Relaxed point defects in Ga3NO3 (Imm2)

Each is one defect in a periodic cell, named by the atoms that it adds and removes. Nearby atoms may have rearranged, and its site needn't be the most stable one. Unless it was free, the lattice is the bulk crystal's, which may come from another functional.

Ga in place of one N atom (Ga37N11O36, charge +3, atomic moments summing to 0.8 μB), loosely relaxed in r2SCAN:
84
Lattice="5.8538 0 8.2933 5.8538 0 -8.2933 2.9269 8.8673 4.1467" pbc="T T T"
Ga 7.483 3.202 -5.949
O 4.508 0.077 -4.177
O 7.201 0.068 -4.169
Ga 5.853 1.529 -4.114
O 7.246 2.973 -4.076
Ga 5.857 4.47 -4.103
O 7.26 5.893 -4.117
Ga 8.786 8.471 -3.25
Ga 8.847 2.932 -2.945
Ga 4.307 0.027 -2.104
Ga 7.392 0.005 -2.096
O 5.854 1.39 -2.142
O 5.851 4.546 -2.13
Ga 7.391 5.87 -2.069
Ga 10.19 5.881 -2.092
N 2.911 1.381 -1.975
N 8.793 1.353 -1.976
N 8.815 4.501 -1.956
N 8.786 7.216 -1.967
Ga 5.852 2.955 -1.051
Ga 8.774 1.447 -0.063
Ga 2.933 1.452 -0.062
Ga 8.755 4.472 -0.053
Ga 8.781 7.394 -0.061
O 4.316 0.01 -0.002
O 7.388 0.001 0
O 4.321 5.921 -0.017
O 7.398 5.926 -0.02
O 10.171 5.885 -0.001
O 10.313 2.855 0.076
O 4.284 2.954 0.052
O 7.423 2.954 0.054
Ga 5.863 5.916 1.129
Ga 11.704 5.892 1.129
Ga 11.694 1.858 1.167
O 8.78 7.549 1.949
O 2.832 1.639 1.995
O 8.879 1.645 1.986
Ga 4.517 2.946 2.031
Ga 7.191 2.954 2.034
O 2.983 4.404 1.974
O 8.725 4.43 1.982
Ga 4.501 8.847 1.991
Ga 13.062 8.823 1.997
N 5.856 1.563 2.149
N 5.851 4.339 2.132
N 5.895 7.489 2.118
N 11.666 7.453 2.134
N 11.707 4.278 2.218
Ga 10.07 3.219 2.354
Ga 2.962 5.979 3.061
Ga 8.752 6.026 3.075
Ga 5.856 4.44 4.038
Ga 5.904 7.374 4.047
O 7.262 0.001 4.145
Ga 5.859 1.47 4.062
O 4.457 2.956 4.115
O 7.255 2.962 4.112
Ga 11.655 7.37 4.061
O 4.514 8.773 4.064
O 13.051 8.759 4.063
O 10.317 2.977 4.22
O 4.469 5.927 4.177
O 7.247 5.92 4.18
O 10.297 5.889 4.181
Ga 8.714 2.958 5.35
Ga 8.777 8.854 5.296
O 5.853 1.354 6.064
O 5.862 4.566 6.059
O 5.846 7.28 6.119
O 11.717 7.273 6.104
Ga 7.396 5.93 6.195
Ga 10.15 5.922 6.217
N 8.75 4.529 6.334
N 8.776 7.284 6.3
Ga 5.86 2.978 7.006
Ga 5.845 8.854 7.189
Ga 11.72 8.853 7.18
Ga 8.813 4.476 8.233
Ga 8.785 7.388 8.213
O 7.388 5.879 8.299
O 7.377 8.86 8.3
O 7.246 2.852 8.376
O 8.784 7.517 10.245

Ga in place of one N atom (Ga37N11O36, charge +1, atomic moments summing to 0.8 μB), relaxed in r2SCAN:
84
Lattice="5.8538 0 8.2933 5.8538 0 -8.2933 2.9269 8.8673 4.1467" pbc="T T T"
Ga 5.807 1.394 -6.349
Ga 7.39 3.141 -6.083
O 4.487 0.052 -4.156
O 7.215 0.054 -4.157
O 7.289 3.087 -4.073
O 7.257 5.934 -4.131
Ga 5.85 1.678 -4.023
Ga 8.786 8.458 -3.394
Ga 8.847 2.955 -2.959
Ga 4.304 0.007 -2.114
Ga 7.392 0.007 -2.109
O 5.855 1.425 -2.128
O 5.854 4.579 -2.142
Ga 7.398 5.875 -2.081
Ga 10.196 5.867 -2.097
N 2.927 1.383 -1.987
N 8.777 1.373 -1.992
N 8.809 4.514 -1.968
N 8.794 7.209 -2.03
Ga 5.858 2.998 -1.047
Ga 2.909 1.458 -0.061
Ga 8.804 1.479 -0.072
Ga 8.799 4.453 -0.067
Ga 8.783 7.431 -0.113
O 7.376 0.013 -0.031
O 4.309 2.963 0.037
O 7.406 2.975 0.043
O 4.318 5.909 -0.019
O 7.411 5.926 -0.035
O 10.169 5.919 -0.024
O 10.197 2.948 0.081
Ga 5.873 5.895 1.113
Ga 11.695 5.905 1.114
O 8.777 7.553 1.946
O 2.945 1.587 1.959
O 8.757 1.614 1.965
Ga 4.504 2.938 2.029
Ga 7.197 2.936 2.026
O 2.97 4.365 1.978
O 8.739 4.423 1.983
Ga 4.509 8.846 1.983
Ga 13.05 8.84 1.984
N 5.856 4.331 2.144
N 5.899 7.468 2.093
N 11.656 7.466 2.102
N 5.85 1.559 2.156
N 11.708 4.337 2.198
Ga 10.143 3.188 2.252
Ga 8.785 0 3.029
Ga 2.955 5.931 3.045
Ga 8.762 6.006 3.057
Ga 5.913 7.353 4.02
Ga 11.647 7.391 4.038
O 4.544 8.739 3.993
O 13.024 8.755 3.988
Ga 5.856 1.477 4.078
O 4.471 2.95 4.121
O 7.245 2.953 4.124
Ga 5.863 4.412 4.069
Ga 11.714 4.513 4.14
O 7.258 8.858 4.109
O 10.27 3.103 4.24
O 4.48 5.9 4.163
O 7.252 5.906 4.178
O 10.297 5.941 4.177
Ga 8.777 8.863 5.285
Ga 8.714 2.979 5.352
O 5.852 1.357 6.111
O 5.866 4.521 6.113
O 5.852 7.266 6.104
O 11.711 7.287 6.097
Ga 7.391 5.923 6.201
Ga 10.152 5.939 6.214
N 8.765 4.556 6.32
N 8.77 7.298 6.302
Ga 5.857 2.933 7.21
Ga 5.846 8.854 7.175
Ga 8.776 4.438 8.215
Ga 8.78 7.379 8.218
O 7.389 5.9 8.292
O 7.385 8.861 8.303
O 10.174 8.866 8.302
O 7.381 2.948 8.363
O 8.784 7.493 10.246

Ga in place of one N atom (Ga37N11O36, charge -1, atomic moments summing to 0.8 μB), loosely relaxed in r2SCAN:
84
Lattice="5.8538 0 8.2933 5.8538 0 -8.2933 2.9269 8.8673 4.1467" pbc="T T T"
Ga 5.93 1.429 -6.233
Ga 7.321 3.182 -6.126
O 7.256 5.949 -4.103
Ga 5.808 1.681 -3.993
O 7.261 3.144 -3.995
Ga 8.769 8.505 -3.284
Ga 8.819 2.95 -2.949
O 5.85 1.403 -2.102
O 5.842 4.599 -2.107
Ga 10.185 5.842 -2.084
Ga 7.399 5.854 -2.073
N 2.934 1.363 -1.971
N 8.773 1.372 -1.974
N 8.799 4.5 -1.956
N 8.79 7.165 -2.012
Ga 5.861 3 -1.047
Ga 8.807 1.478 -0.052
Ga 8.791 4.443 -0.057
Ga 8.79 7.432 -0.108
O 7.372 0.008 -0.026
Ga 2.897 1.454 -0.044
O 4.324 2.978 0.03
O 7.392 2.974 0.045
O 10.161 2.979 0.018
O 4.316 5.914 0.001
O 7.409 5.894 -0.006
O 10.166 5.905 -0.013
O 7.349 8.791 0.082
O 10.221 8.793 0.06
Ga 5.852 0.003 1.146
Ga 5.872 5.88 1.136
Ga 11.687 5.951 1.126
O 3.116 1.498 1.912
O 8.685 1.576 1.953
Ga 4.505 2.898 2.033
Ga 7.221 2.926 2.046
O 2.964 4.362 1.979
O 8.751 4.373 2
O 8.786 7.511 1.98
Ga 4.508 8.826 2.009
Ga 10.329 8.861 2.041
Ga 13.058 8.85 2.009
N 5.876 7.435 2.136
N 11.681 7.483 2.142
Ga 7.225 8.828 2.056
N 5.881 1.553 2.175
Ga 10.229 3.133 2.19
N 5.853 4.308 2.16
N 11.686 4.454 2.23
Ga 8.812 0.008 3.037
Ga 2.936 5.922 3.064
Ga 8.771 5.959 3.068
Ga 5.893 7.339 4.05
O 4.517 8.724 4.007
O 13.039 8.769 4.015
Ga 5.859 1.464 4.091
O 4.464 2.934 4.136
Ga 5.849 4.393 4.085
Ga 11.659 7.394 4.058
O 7.269 8.827 4.103
O 7.238 2.947 4.159
Ga 11.699 4.514 4.151
O 4.468 5.868 4.173
O 7.249 5.883 4.184
O 10.288 5.967 4.208
O 10.255 3.149 4.292
Ga 8.723 2.98 5.38
O 5.852 1.347 6.122
O 5.859 4.52 6.116
O 5.85 7.242 6.101
O 11.709 7.284 6.112
Ga 7.389 5.925 6.21
Ga 10.152 5.96 6.221
N 8.775 4.581 6.317
N 8.763 7.31 6.317
Ga 5.855 2.93 7.22
Ga 5.839 8.854 7.17
Ga 8.787 4.443 8.212
Ga 8.772 7.387 8.232
O 7.427 2.999 8.25
O 7.382 5.919 8.291
O 7.389 8.857 8.325
O 10.176 8.855 8.324
O 8.78 7.479 10.257
